Relaxed structures: I4/mmm In(101) on Fdd2 Y3Ge5(001)

5 cells of In(101) on 1 of Y3Ge5(001), with [1-3-1] along [100]; the film is strained by +4.2% and +0.1% in the plane and −3.5% along its normal. The learned potential PET-MAD placed the film on the substrate, for up to three pairs of terminations. DFT then relaxed up to 6 Å on each side of the interface, with the rest of the substrate held and the rest of the film rigid, and the same atoms of each slab alone.

The strained slab of I4/mmm In(101) alone (In25), relaxed in r2SCAN+rVV10:
25
Lattice="5.7444 0 0 -2.8722 8.6555 0 0 0 24" pbc="T T F"
In 4.87 1.632 6.72
In 1.996 3.364 6.72
In -0.876 5.094 6.722
In 1.998 6.825 6.721
In -0.874 8.557 6.72
In 1.179 1.627 9.374
In 4.051 3.357 9.375
In 1.18 5.088 9.375
In -1.692 6.821 9.375
In 1.18 8.551 9.374
In 3.138 1.709 11.996
In 0.266 3.44 11.996
In 3.138 5.171 11.996
In 0.266 6.902 11.996
In -2.606 8.633 11.996
In 5.071 1.684 14.538
In 2.198 3.415 14.538
In -0.674 5.146 14.538
In 2.198 6.877 14.538
In -0.674 8.608 14.538
In 1.272 1.682 17.184
In 4.144 3.413 17.184
In 1.272 5.144 17.184
In -1.6 6.875 17.184
In 1.272 8.606 17.184
